Relaxed point defects in MgSnN2 (P-4m2)

Each is one defect in a periodic cell, named by the atoms that it adds and removes. Nearby atoms may have rearranged, and its site needn't be the most stable one. Unless it was free, the lattice is the bulk crystal's, which may come from another functional.

One N vacancy (Mg16N31Sn16, charge -1), relaxed in r2SCAN+rVV10:
63
Lattice="0 0 -9.7027 6.7437 6.7437 -4.8513 6.7437 -6.7437 -4.8513" pbc="T T T"
Sn 11.794 -1.653 -16.969
N 11.792 0.051 -15.795
N 8.423 -3.378 -15.748
N 8.418 -0.011 -15.74
N 8.417 3.382 -15.742
Mg 10.128 0.018 -14.568
Mg 10.127 3.355 -14.568
Mg 6.746 -0.009 -14.529
Mg 6.745 3.382 -14.53
N 10.125 -1.672 -13.35
N 6.749 -1.705 -13.325
N 6.746 1.686 -13.331
N 10.116 1.686 -13.334
N 6.749 5.077 -13.325
Sn 5.097 -5.054 -12.338
Sn 8.395 -5.062 -12.302
Sn 5.05 -1.717 -12.115
Sn 8.446 -1.715 -12.114
Sn 5.061 1.687 -12.112
Sn 8.434 1.686 -12.115
N 5.048 -3.42 -10.94
N 8.451 -3.407 -10.929
N 1.68 0.009 -10.897
N 5.065 -0.014 -10.92
N 8.426 -0.012 -10.921
N 11.806 0.007 -10.898
N 5.065 3.388 -10.92
N 8.425 3.383 -10.92
Mg 6.746 -6.718 -9.74
Mg 6.747 -3.397 -9.741
Mg 3.39 0.007 -9.694
Mg 6.747 0.001 -9.696
Mg 10.097 0.005 -9.692
Mg 3.391 3.367 -9.694
Mg 6.746 3.372 -9.696
Mg 10.097 3.366 -9.691
N 6.747 -5.057 -8.483
N 3.381 -1.698 -8.5
N 6.747 -1.701 -8.496
N 10.111 -1.697 -8.493
N 3.481 1.687 -8.51
N 6.742 1.686 -8.49
N 9.995 1.685 -8.511
N 6.747 5.074 -8.496
Sn 5.058 -5.057 -7.276
Sn 1.702 -1.658 -7.263
Sn 5.06 -1.681 -7.279
Sn 8.43 -1.681 -7.275
Sn 5.08 1.686 -7.261
Sn 8.401 1.685 -7.26
Sn 5.06 5.054 -7.276
Sn 8.43 5.054 -7.274
N 1.708 0.031 -6.073
N 5.06 -3.376 -6.048
N 5.073 -0.012 -6.041
N 5.072 3.384 -6.041
Mg 6.737 -3.332 -4.851
Mg 3.371 0.012 -4.856
Mg 3.37 3.359 -4.858
Mg 6.741 6.704 -4.85
N 3.368 -1.676 -3.64
N 3.379 1.687 -3.627
Sn 1.69 1.687 -2.427

One Mg vacancy (Mg15N32Sn16, charge -1, atomic moments summing to 0.7 μB), loosely relaxed in r2SCAN+rVV10:
63
Lattice="0 0 -9.7027 6.7437 6.7437 -4.8513 6.7437 -6.7437 -4.8513" pbc="T T T"
Sn 11.777 -1.681 -16.959
Sn 11.776 1.681 -16.958
N 11.795 0 -15.747
Mg 10.108 0 -14.544
N 6.744 -1.699 -13.351
N 10.106 -1.709 -13.371
N 6.744 1.699 -13.352
N 10.106 1.709 -13.371
N 6.742 -4.927 -13.232
N 6.743 4.929 -13.234
Sn 5.044 -1.678 -12.137
Sn 8.442 -1.678 -12.138
Sn 11.81 -1.651 -12.133
Sn 5.044 1.678 -12.138
Sn 8.442 1.679 -12.138
Sn 11.81 1.652 -12.134
N 1.798 0 -10.98
N 11.694 0.001 -10.979
N 5.045 -3.353 -10.907
N 8.44 -3.355 -10.91
N 5.075 0 -10.914
N 8.415 0 -10.913
N 5.045 3.354 -10.907
N 8.44 3.355 -10.909
Mg 3.358 -3.353 -9.71
Mg 6.744 -3.365 -9.71
Mg 10.129 -3.354 -9.712
Mg 3.354 0 -9.706
Mg 6.746 0 -9.702
Mg 10.138 0 -9.706
Mg 3.358 3.354 -9.71
Mg 6.744 3.365 -9.711
Mg 10.129 3.354 -9.712
N 6.745 -5.045 -8.516
N 3.379 -1.68 -8.486
N 6.744 -1.683 -8.496
N 10.108 -1.681 -8.486
N 3.379 1.681 -8.486
N 6.743 1.683 -8.496
N 10.108 1.681 -8.486
N 6.745 5.045 -8.516
Sn 1.71 -1.679 -7.259
Sn 5.063 -1.69 -7.276
Sn 8.424 -1.69 -7.276
Sn 1.71 1.678 -7.258
Sn 5.063 1.69 -7.275
Sn 8.423 1.69 -7.276
N 5.057 -3.382 -6.084
N 8.429 -3.383 -6.084
N 5.062 0 -6.064
N 8.427 0 -6.064
N 5.057 3.383 -6.084
N 8.429 3.384 -6.084
N 1.694 0 -6.045
Mg 6.744 -3.404 -4.892
Mg 6.745 0 -4.856
Mg 6.744 3.405 -4.892
Mg 0.002 0 -4.844
Mg 3.383 0 -4.841
N 3.382 -1.71 -3.67
N 3.382 1.71 -3.67
Sn 1.68 -1.648 -2.431
Sn 1.68 1.649 -2.431

One Sn vacancy (Mg16N32Sn15, charge -3, atomic moments summing to 0.7 μB), loosely relaxed in r2SCAN+rVV10:
63
Lattice="0 0 -9.7027 6.7437 6.7437 -4.8513 6.7437 -6.7437 -4.8513" pbc="T T T"
Sn 11.826 -1.649 -16.989
N 8.427 0 -15.756
N 11.786 0.017 -15.758
N 8.428 3.37 -15.756
Mg 10.116 0.003 -14.558
Mg 10.116 3.366 -14.558
Mg 6.76 -6.722 -14.543
Mg 6.76 -3.395 -14.545
Mg 13.464 0.012 -14.546
N 6.6 -5.058 -13.514
N 6.753 -1.678 -13.365
N 10.1 -1.677 -13.363
N 6.755 5.047 -13.367
N 6.735 1.684 -13.341
N 10.12 1.684 -13.342
Sn 5.147 -5.06 -12.196
Sn 5.08 -1.726 -12.135
Sn 8.426 -1.743 -12.127
Sn 5.06 1.686 -12.085
Sn 8.428 1.686 -12.13
Sn 11.792 1.686 -12.085
N 5.044 -3.393 -10.906
N 5.07 -0.041 -10.937
N 8.427 0.005 -10.929
N 11.787 -0.038 -10.933
N 5.07 3.412 -10.937
N 8.427 3.364 -10.93
N 8.424 -3.147 -10.693
Mg 6.719 -3.388 -9.693
Mg 3.357 0.021 -9.692
Mg 6.738 0.012 -9.701
Mg 10.117 0.012 -9.702
Mg 3.358 3.35 -9.694
Mg 6.739 3.359 -9.702
Mg 10.116 3.359 -9.703
N 3.505 1.686 -8.663
N 6.725 -5.06 -8.454
N 3.355 -1.697 -8.513
N 6.718 -1.667 -8.482
N 10.132 -1.671 -8.489
N 6.766 1.685 -8.476
N 10.095 1.685 -8.477
N 6.716 5.036 -8.479
Sn 4.961 1.683 -7.352
Sn 8.427 -1.668 -7.3
Sn 1.682 -1.622 -7.27
Sn 5.025 -1.648 -7.282
Sn 8.43 1.685 -7.284
Sn 5.027 5.016 -7.279
Sn 8.427 5.04 -7.301
N 5.043 -3.334 -6.082
N 8.429 -3.347 -6.096
N 5.069 0.019 -6.056
N 5.068 3.348 -6.056
N 1.679 -0.215 -5.844
Mg 6.739 0.004 -4.855
Mg 6.74 3.365 -4.856
Mg 3.388 0.015 -4.85
Mg 3.39 3.353 -4.848
N 3.39 -1.704 -3.635
N 3.386 1.684 -3.608
Sn 1.686 1.685 -2.413
N 1.686 -0.026 -1.245

One interstitial N atom (Mg16N33Sn16, charge +1, atomic moments summing to 1.4 μB), loosely relaxed in r2SCAN+rVV10:
65
Lattice="0 0 -9.7027 6.7437 6.7437 -4.8513 6.7437 -6.7437 -4.8513" pbc="T T T"
Sn 11.492 1.687 -16.786
N 8.418 -0.008 -15.755
N 11.79 -0.022 -15.724
Mg 6.747 -0.003 -14.532
Mg 10.079 -0.032 -14.515
Mg 6.743 3.373 -14.532
Mg 10.071 3.408 -14.512
N 7.361 -5.216 -13.503
N 6.128 -4.931 -13.518
N 10.109 1.684 -13.358
N 6.749 -1.707 -13.325
N 10.109 -1.715 -13.339
N 6.746 1.685 -13.343
N 6.739 5.074 -13.325
Sn 5.059 -1.689 -12.121
Sn 8.438 -1.684 -12.125
Sn 5.062 1.684 -12.132
Sn 8.429 1.689 -12.132
Sn 5.05 5.052 -12.124
N 5.035 -3.351 -10.863
N 8.441 -3.353 -10.875
N 5.063 -0.003 -10.924
N 8.438 0 -10.924
N 11.799 -0.003 -10.944
N 5.055 3.37 -10.921
N 8.429 3.374 -10.92
Mg 6.742 -3.375 -9.686
Mg 3.374 0.016 -9.716
Mg 6.751 0.005 -9.722
Mg 10.122 0.015 -9.706
Mg 3.375 3.359 -9.705
Mg 6.744 3.37 -9.72
Mg 10.119 3.357 -9.713
N 6.745 -5.058 -8.501
N 6.745 -1.673 -8.513
N 10.123 -1.655 -8.487
N 3.349 -1.647 -8.495
N 3.49 1.686 -8.472
N 6.744 1.686 -8.525
N 10.001 1.686 -8.471
N 6.744 5.045 -8.511
Sn 5.057 -5.051 -7.298
Sn 1.685 -1.684 -7.271
Sn 5.051 -1.658 -7.313
Sn 8.427 -1.673 -7.296
Sn 5.144 1.694 -7.253
Sn 8.345 1.684 -7.255
Sn 5.061 5.044 -7.296
Sn 8.438 5.03 -7.312
Sn 2.001 1.682 -7.082
N 8.436 -3.366 -6.087
N 5.03 -3.345 -6.118
N 5.073 -0.001 -6.055
N 8.414 3.375 -6.054
N 1.711 -0.024 -6.009
N 5.069 3.383 -6.048
Mg 6.719 -3.234 -4.973
Mg 6.77 6.602 -4.975
Mg 0.005 0.003 -4.834
Mg 3.42 -0.035 -4.809
Mg 3.41 3.406 -4.81
N 3.381 1.687 -3.654
N 3.395 -1.723 -3.642
Sn 1.689 1.685 -2.447
N 1.715 -0.023 -1.268

One interstitial N atom (Mg16N33Sn16, charge +3), loosely relaxed in r2SCAN+rVV10:
65
Lattice="0 0 -9.7027 6.7437 6.7437 -4.8513 6.7437 -6.7437 -4.8513" pbc="T T T"
Mg 13.057 0.011 -19.093
Sn 11.759 -1.699 -16.907
Sn 11.759 1.721 -16.906
N 8.43 0.009 -15.713
N 11.783 0.01 -15.74
Mg 6.75 -3.366 -14.524
Mg 10.109 -3.364 -14.527
Mg 6.747 0.011 -14.514
Mg 10.114 0.011 -14.514
Mg 6.749 3.388 -14.525
N 6.722 -5.011 -13.275
N 6.749 -1.681 -13.332
N 10.11 -1.682 -13.334
N 6.749 1.704 -13.333
N 10.111 1.704 -13.335
N 6.723 5.036 -13.276
Sn 8.432 -5.036 -12.087
Sn 5.078 -1.682 -12.127
Sn 8.432 -1.678 -12.118
Sn 11.778 -1.68 -12.126
Sn 5.078 1.704 -12.128
Sn 8.432 1.701 -12.118
Sn 11.778 1.702 -12.126
N 8.428 -3.353 -10.878
N 5.021 -3.33 -10.894
N 5.059 0.012 -10.934
N 8.426 0.012 -10.924
N 11.797 0.011 -10.932
N 5.02 3.352 -10.894
N 8.428 3.376 -10.877
N 1.673 0.019 -9.915
Mg 6.743 -6.733 -9.737
Mg 3.365 -3.357 -9.675
Mg 6.704 -3.305 -9.74
Mg 10.158 -3.303 -9.744
Mg 6.788 0.011 -9.711
Mg 10.07 0.011 -9.715
Mg 6.703 3.327 -9.74
Mg 10.158 3.325 -9.744
Mg 3.795 0.01 -9.399
N 6.707 -5.05 -8.53
N 6.742 -1.666 -8.476
N 10.117 -1.665 -8.478
N 6.743 1.688 -8.475
N 10.116 1.687 -8.476
N 6.707 5.072 -8.529
N 3.391 -1.706 -8.432
N 3.391 1.73 -8.434
Sn 8.432 -4.689 -7.569
Sn 8.432 4.708 -7.568
Sn 8.431 -1.608 -7.269
Sn 8.43 1.627 -7.267
Sn 1.688 -1.685 -7.233
Sn 5.095 -1.699 -7.207
Sn 5.094 1.72 -7.208
N 8.429 -3.34 -6.064
N 1.687 0.011 -6.056
N 8.429 3.36 -6.063
N 5.096 -3.392 -6.044
N 5.078 0.011 -6.04
N 5.096 3.414 -6.045
Mg 3.377 0.01 -4.887
N 3.41 -1.676 -3.684
N 3.411 1.698 -3.685
N 1.719 0.006 -1.361

One interstitial N atom (Mg16N33Sn16, charge +2, atomic moments summing to 0.7 μB), loosely relaxed in r2SCAN+rVV10:
65
Lattice="0 0 -9.7027 6.7437 6.7437 -4.8513 6.7437 -6.7437 -4.8513" pbc="T T T"
Mg 13.15 0.011 -19.108
Sn 11.759 -1.697 -16.901
Sn 11.757 1.717 -16.9
N 8.43 3.368 -15.765
N 8.43 0.01 -15.705
N 11.776 0.01 -15.727
Mg 6.754 -3.375 -14.519
Mg 10.105 -3.374 -14.519
Mg 6.749 0.011 -14.507
Mg 10.111 0.01 -14.505
Mg 6.754 3.396 -14.519
N 6.709 -5.009 -13.256
N 6.751 -1.683 -13.326
N 10.112 -1.684 -13.324
N 6.751 1.704 -13.325
N 10.112 1.704 -13.324
N 6.711 5.031 -13.257
Sn 8.428 -5.042 -12.084
Sn 5.071 -1.675 -12.125
Sn 8.431 -1.673 -12.109
Sn 11.793 -1.673 -12.123
Sn 5.071 1.697 -12.124
Sn 8.431 1.695 -12.109
N 8.43 -3.351 -10.877
N 5.016 -3.324 -10.889
N 5.044 0.011 -10.914
N 8.428 0.011 -10.903
N 11.813 0.011 -10.91
N 5.016 3.346 -10.888
N 8.43 3.373 -10.877
N 1.669 0.032 -10.122
Mg 6.736 -6.733 -9.726
Mg 3.362 -3.348 -9.667
Mg 6.704 -3.306 -9.734
Mg 10.159 -3.304 -9.736
Mg 6.771 0.01 -9.697
Mg 10.086 0.011 -9.696
Mg 6.705 3.329 -9.733
Mg 10.158 3.326 -9.735
Mg 3.699 0.011 -9.417
N 6.7 -5.033 -8.545
N 6.744 -1.667 -8.468
N 10.112 -1.667 -8.466
N 6.745 1.689 -8.469
N 10.112 1.688 -8.466
N 6.702 5.055 -8.543
N 3.398 -1.709 -8.411
N 3.399 1.731 -8.41
Sn 8.436 -4.746 -7.544
Sn 8.436 4.769 -7.539
Sn 5.048 -5.048 -7.271
Sn 8.427 -1.613 -7.255
Sn 8.427 1.633 -7.255
Sn 1.684 -1.68 -7.233
Sn 5.095 -1.695 -7.203
Sn 5.096 1.716 -7.203
N 8.43 -3.348 -6.064
N 5.1 -3.396 -6.04
N 1.686 0.011 -6.041
N 5.084 0.011 -6.029
N 5.1 3.418 -6.041
Mg 3.384 0.01 -4.877
N 3.423 -1.692 -3.698
N 3.424 1.714 -3.699
N 1.709 0.013 -1.611

One interstitial Sn atom (Mg16N32Sn17, charge +4), loosely relaxed in r2SCAN+rVV10:
65
Lattice="0 0 -9.7027 6.7437 6.7437 -4.8513 6.7437 -6.7437 -4.8513" pbc="T T T"
N 8.472 0.009 -15.767
N 11.839 0.009 -15.681
Mg 10.108 0.006 -14.519
N 6.776 -1.738 -13.442
N 10.135 -1.732 -13.401
N 10.137 1.74 -13.4
N 6.775 1.765 -13.442
N 6.787 -5.146 -13.291
N 6.811 5.187 -13.305
Sn 5.12 -1.682 -12.23
Sn 8.437 -1.674 -12.227
Sn 5.12 1.697 -12.228
Sn 8.437 1.701 -12.229
Sn 5.009 -4.989 -11.91
Sn 8.475 -4.963 -11.851
Sn 5.026 5.003 -11.899
N 2.04 0.01 -11.074
N 5.245 0.007 -11.073
N 8.331 0.014 -11.073
N 11.637 0.008 -10.997
N 5.084 -3.269 -10.871
N 5.082 3.28 -10.865
N 8.454 -3.235 -10.833
N 8.453 3.269 -10.844
Mg 3.808 -0.006 -9.779
Mg 6.794 0.009 -9.753
Mg 9.824 0.015 -9.831
Mg 3.344 -3.305 -9.698
Mg 6.754 -3.296 -9.651
Mg 10.203 -3.278 -9.693
Mg 3.336 3.315 -9.699
Mg 6.759 3.318 -9.654
Sn 1.255 0.047 -9.246
Mg 12.124 -0.008 -9.113
N 6.763 -5.035 -8.505
N 3.252 -1.573 -8.493
N 6.764 -1.627 -8.487
N 10.268 -1.565 -8.488
N 3.197 1.564 -8.502
N 6.75 1.647 -8.488
N 10.242 1.592 -8.487
N 6.763 5.053 -8.502
Sn 8.487 -4.976 -7.395
Sn 8.485 4.996 -7.389
Sn 5.059 -5.042 -7.323
Sn 5.086 -1.662 -7.262
Sn 8.465 -1.648 -7.28
Sn 5.074 1.671 -7.262
Sn 8.45 1.668 -7.277
Sn 5.058 5.059 -7.326
Sn 1.754 -1.752 -7.026
N 5.069 -3.371 -6.108
N 8.464 -3.371 -6.116
N 5.064 0.007 -6.064
N 5.066 3.384 -6.115
N 8.465 3.389 -6.112
N 1.699 0.008 -5.955
Mg 6.77 -3.4 -4.921
Mg 6.774 0.013 -4.887
Mg 6.772 3.428 -4.923
Mg 3.453 -3.441 -4.844
Mg 0.02 0.008 -4.777
Mg 3.434 0.009 -4.824
N 3.424 -1.721 -3.707
N 3.426 1.741 -3.71

N in place of one Mg atom (Mg15N33Sn16, charge +1), loosely relaxed in r2SCAN+rVV10:
64
Lattice="0 0 -9.7027 6.7437 6.7437 -4.8513 6.7437 -6.7437 -4.8513" pbc="T T T"
Sn 11.651 1.652 -16.998
N 11.805 -0.002 -15.798
N 8.444 -3.359 -15.75
N 8.447 -0.01 -15.746
N 8.436 3.37 -15.747
Mg 10.138 -3.343 -14.528
Mg 6.749 -0.027 -14.549
Mg 10.146 -0.004 -14.526
Mg 6.755 3.345 -14.53
N 6.482 -5.298 -13.722
N 6.78 -1.748 -13.349
N 6.764 1.635 -13.332
N 10.158 1.668 -13.292
N 6.712 4.923 -13.282
N 10.227 -1.641 -13.241
Sn 5.073 -1.684 -12.154
Sn 8.406 5.013 -12.17
Sn 8.462 -1.715 -12.132
Sn 5.062 1.682 -12.129
Sn 8.429 1.672 -12.106
Sn 5.053 5.013 -12.138
N 8.388 -3.479 -11.019
N 5.075 -3.413 -10.971
N 1.833 0.03 -10.982
N 5.111 -0.02 -10.926
N 8.491 -0.037 -10.911
N 5.042 3.351 -10.886
N 8.428 3.353 -10.903
N 12.041 0.254 -10.549
Mg 6.741 -6.737 -9.704
Mg 3.384 -3.383 -9.704
Mg 6.749 -3.4 -9.736
Mg 10.091 -3.393 -9.729
Mg 3.404 -0.01 -9.725
Mg 6.773 -0.005 -9.708
Mg 6.738 3.382 -9.694
Mg 10.075 0.014 -9.621
N 6.75 -5.06 -8.465
N 3.374 -1.694 -8.513
N 6.755 -1.704 -8.514
N 10.102 -1.702 -8.508
N 3.364 1.684 -8.526
N 6.708 1.687 -8.491
N 10.007 1.706 -8.498
N 6.774 5.085 -8.453
Sn 1.662 1.569 -7.389
Sn 5.094 -4.907 -7.266
Sn 8.43 -1.686 -7.278
Sn 5.053 -1.614 -7.314
Sn 5.03 1.715 -7.277
Sn 8.358 1.69 -7.243
Sn 5.179 5.089 -7.165
N 5.036 -3.266 -6.06
N 1.662 -0.029 -6.103
N 5.058 0.037 -6.066
N 5.062 3.385 -6.031
N 6.409 -6.406 -4.857
Mg 3.348 -3.349 -4.854
Mg 6.728 -3.334 -4.934
Mg 3.365 0.007 -4.861
N 3.393 -1.687 -3.657
N 3.393 1.702 -3.669
Sn 1.733 -1.664 -2.389
Sn 1.731 1.691 -2.418

N in place of one Mg atom (Mg15N33Sn16, charge -1), loosely relaxed in r2SCAN+rVV10:
64
Lattice="0 0 -9.7027 6.7437 6.7437 -4.8513 6.7437 -6.7437 -4.8513" pbc="T T T"
Sn 11.736 -1.63 -16.941
Sn 11.735 1.638 -16.939
N 11.752 0.003 -15.68
Mg 13.485 0.001 -14.556
Mg 6.735 0.002 -14.536
Mg 10.066 0.001 -14.519
N 6.746 -1.784 -13.384
N 10.092 -1.725 -13.39
N 10.091 1.727 -13.39
N 6.746 1.79 -13.385
N 6.728 -5.487 -13.328
N 6.72 5.498 -13.342
Sn 5.05 -1.689 -12.163
Sn 8.432 -1.688 -12.154
Sn 11.796 -1.651 -12.165
Sn 5.05 1.695 -12.165
Sn 8.431 1.691 -12.154
Sn 11.797 1.656 -12.167
N 11.617 0.002 -11.032
N 5.061 -3.375 -10.938
N 8.435 -3.328 -10.896
N 5.087 0.003 -10.946
N 8.38 0.001 -10.948
N 8.437 3.326 -10.891
N 5.061 3.382 -10.941
Mg 6.737 -3.356 -9.715
Mg 3.359 -3.338 -9.717
Mg 10.138 -3.31 -9.711
Mg 3.345 0 -9.721
Mg 6.734 0.001 -9.707
Mg 10.085 0.001 -9.732
Mg 3.361 3.341 -9.719
Mg 10.14 3.311 -9.71
Mg 6.737 3.357 -9.715
N 0.277 0.01 -9.038
N 6.736 -5.042 -8.538
N 3.379 -1.676 -8.474
N 6.727 -1.681 -8.487
N 10.075 -1.654 -8.471
N 3.38 1.678 -8.474
N 6.726 1.682 -8.488
N 10.075 1.656 -8.471
N 6.735 5.043 -8.538
Sn 5.062 -1.699 -7.251
Sn 8.393 -1.695 -7.255
Sn 5.062 1.699 -7.25
Sn 8.392 1.694 -7.255
Sn 1.722 -1.686 -7.216
Sn 1.73 1.682 -7.211
N 5.072 -3.416 -6.07
N 8.422 -3.414 -6.078
N 5.07 3.418 -6.072
N 8.422 3.414 -6.081
N 1.714 -0.002 -6.015
N 5.066 0 -6.048
N 8.401 0 -6.046
Mg 6.751 -3.539 -4.877
Mg 6.752 3.545 -4.88
Mg 3.402 0 -4.826
N 3.41 -1.744 -3.714
N 3.408 1.745 -3.714
Sn 1.698 -1.671 -2.502
Sn 1.697 1.671 -2.5
N 1.932 -0.001 -1.438

N in place of one Mg atom (Mg15N33Sn16, charge -3), loosely relaxed in r2SCAN+rVV10:
64
Lattice="0 0 -9.7027 6.7437 6.7437 -4.8513 6.7437 -6.7437 -4.8513" pbc="T T T"
N 11.822 0.083 -15.77
N 8.435 -0.015 -15.732
Mg 10.134 0.024 -14.561
Mg 6.738 -3.511 -14.511
Mg 6.775 -0.049 -14.513
Mg 6.779 3.401 -14.527
N 6.329 -5.614 -14.212
N 10.078 -1.731 -13.433
N 10.047 1.765 -13.423
N 6.759 -1.755 -13.321
N 6.753 1.643 -13.342
N 6.831 4.796 -13.107
Sn 8.356 -5.021 -12.19
Sn 5.164 -4.874 -12.114
Sn 5.072 -1.654 -12.084
Sn 8.469 -1.688 -12.112
Sn 5.083 1.721 -12.103
Sn 8.438 1.692 -12.113
Sn 5.117 5.11 -12.094
N 11.409 0.014 -11.326
N 1.861 -0.007 -11.02
N 5.096 0.043 -10.887
N 8.403 0.006 -10.902
N 5.048 3.383 -10.866
N 8.514 -3.308 -10.845
N 8.51 3.326 -10.838
N 5.023 -3.22 -10.743
Mg 6.781 -6.702 -9.734
Mg 3.313 -3.273 -9.679
Mg 6.799 -3.311 -9.695
Mg 3.369 0.022 -9.667
Mg 6.765 0.02 -9.671
Mg 10.175 0.007 -9.7
Mg 3.355 3.307 -9.691
Mg 6.776 3.35 -9.702
N 12.585 0.087 -9.501
N 6.779 -5.02 -8.528
N 6.775 1.691 -8.459
N 6.776 5.064 -8.549
N 6.787 -1.65 -8.45
N 10.158 -1.674 -8.445
N 3.39 -1.644 -8.42
N 3.463 1.676 -8.439
N 10.108 1.665 -8.433
Sn 5.035 -5.004 -7.411
Sn 5.053 5.029 -7.389
Sn 5.094 -1.674 -7.254
Sn 8.457 1.673 -7.253
Sn 1.737 -1.674 -7.163
Sn 8.472 -1.699 -7.242
Sn 5.097 1.692 -7.241
N 5.084 -3.39 -6.09
N 8.416 -3.41 -6.058
N 5.108 3.416 -6.065
N 8.42 3.393 -6.081
N 1.761 0.033 -6
N 5.11 -0.002 -6.023
Mg 3.444 -3.423 -4.801
Mg 3.424 0.021 -4.82
Mg 3.434 3.416 -4.836
N 3.429 -1.703 -3.656
N 3.427 1.73 -3.648
Sn 1.708 -1.667 -2.45
Sn 1.71 1.66 -2.442

N in place of one Mg atom (Mg15N33Sn16, charge +2, atomic moments summing to 0.7 μB), loosely relaxed in r2SCAN+rVV10:
64
Lattice="0 0 -9.7027 6.7437 6.7437 -4.8513 6.7437 -6.7437 -4.8513" pbc="T T T"
Sn 11.775 -1.709 -17.003
Sn 11.667 1.643 -17.012
N 11.808 -0.002 -15.803
N 8.447 -3.347 -15.743
N 8.449 -0.001 -15.749
N 8.441 3.363 -15.742
Mg 10.148 -3.335 -14.538
Mg 6.75 -0.015 -14.547
Mg 10.145 -0.001 -14.528
Mg 6.753 3.349 -14.549
N 6.564 -5.369 -13.731
N 6.772 -1.742 -13.348
N 6.761 1.665 -13.332
N 10.167 1.661 -13.28
N 6.707 5.013 -13.348
N 10.215 -1.642 -13.247
Sn 5.069 -1.687 -12.152
Sn 8.423 5.041 -12.184
Sn 8.453 -1.708 -12.131
Sn 5.063 1.682 -12.128
Sn 8.432 1.677 -12.109
N 8.387 -3.468 -11.013
N 5.083 -3.425 -10.985
N 1.733 0.036 -10.91
N 5.077 -0.018 -10.926
N 8.484 -0.027 -10.914
N 5.058 3.374 -10.915
N 8.413 3.383 -10.932
N 12.112 0.174 -10.539
Mg 6.739 -6.735 -9.704
Mg 3.396 -3.395 -9.705
Mg 6.746 -3.401 -9.734
Mg 10.081 -3.403 -9.719
Mg 3.398 -0.008 -9.705
Mg 6.76 -0.004 -9.711
Mg 6.741 3.39 -9.702
Mg 10.077 0.009 -9.63
N 6.748 -5.064 -8.458
N 3.383 -1.699 -8.519
N 6.746 -1.706 -8.512
N 10.092 -1.703 -8.516
N 3.38 1.692 -8.531
N 6.719 1.694 -8.499
N 10.028 1.71 -8.517
N 6.766 5.089 -8.448
Sn 1.702 1.587 -7.366
Sn 8.453 -5.03 -7.256
Sn 5.1 -4.922 -7.254
Sn 8.421 -1.676 -7.279
Sn 5.055 -1.629 -7.302
Sn 5.047 1.699 -7.278
Sn 8.373 1.69 -7.255
Sn 5.158 5.046 -7.188
N 1.659 -0.021 -6.105
N 5.053 0.026 -6.059
N 5.034 -3.286 -6.04
N 5.053 3.367 -6.025
N 6.456 -6.454 -4.859
Mg 3.33 -3.33 -4.853
Mg 6.736 -3.335 -4.927
Mg 3.358 0.005 -4.853
N 3.364 -1.669 -3.627
N 3.371 1.686 -3.64
Sn 1.707 -1.679 -2.374

N in place of one Mg atom (Mg15N33Sn16, charge -2, atomic moments summing to 0.6 μB), loosely relaxed in r2SCAN+rVV10:
64
Lattice="0 0 -9.7027 6.7437 6.7437 -4.8513 6.7437 -6.7437 -4.8513" pbc="T T T"
N 8.44 -0.007 -15.748
N 11.825 0.028 -15.733
Mg 10.12 0.007 -14.552
Mg 6.774 -0.038 -14.526
Mg 6.773 3.39 -14.536
N 6.406 -5.493 -14.263
N 10.078 -1.734 -13.419
N 10.056 1.75 -13.427
N 6.76 -1.758 -13.319
N 6.757 1.643 -13.336
N 6.819 4.837 -13.151
Sn 8.344 -5.039 -12.074
Sn 5.065 -1.655 -12.089
Sn 8.473 -1.688 -12.105
Sn 5.077 1.71 -12.11
Sn 8.447 1.686 -12.116
Sn 5.115 5.074 -12.091
Sn 5.178 -4.948 -12.015
N 11.461 0.009 -11.276
N 1.832 0 -11.017
N 5.083 0.033 -10.882
N 8.412 0.005 -10.895
N 5.049 3.364 -10.861
N 5.043 -3.253 -10.775
N 8.505 -3.31 -10.835
N 8.502 3.322 -10.845
Mg 3.318 -3.29 -9.692
Mg 6.798 -3.309 -9.68
Mg 3.339 0.022 -9.675
Mg 6.76 0.019 -9.677
Mg 10.18 0.011 -9.695
Mg 3.348 3.313 -9.696
Mg 6.776 3.343 -9.699
N 12.634 0.231 -9.483
N 6.772 -5.025 -8.533
N 10.172 -1.67 -8.458
N 6.781 -1.65 -8.455
N 6.766 1.684 -8.458
N 6.772 5.043 -8.531
N 3.382 -1.651 -8.45
N 3.369 1.68 -8.431
N 10.188 1.677 -8.415
Sn 5.031 -5.015 -7.405
Sn 5.053 5.026 -7.372
Sn 5.075 -1.659 -7.273
Sn 8.481 -1.682 -7.266
Sn 5.062 1.687 -7.252
Sn 8.471 1.684 -7.265
Sn 1.733 -1.691 -7.187
N 5.072 -3.377 -6.109
N 8.429 -3.393 -6.083
N 5.1 3.401 -6.072
N 8.424 3.387 -6.082
N 1.749 -0.006 -5.984
N 5.103 0 -6.032
Mg 6.745 -3.402 -4.905
Mg 3.439 -3.413 -4.812
Mg 0.038 0.008 -4.847
Mg 3.424 0.005 -4.821
Mg 3.44 3.411 -4.836
N 3.423 1.722 -3.658
N 3.424 -1.709 -3.649
Sn 1.71 1.663 -2.453
Sn 1.701 -1.67 -2.44
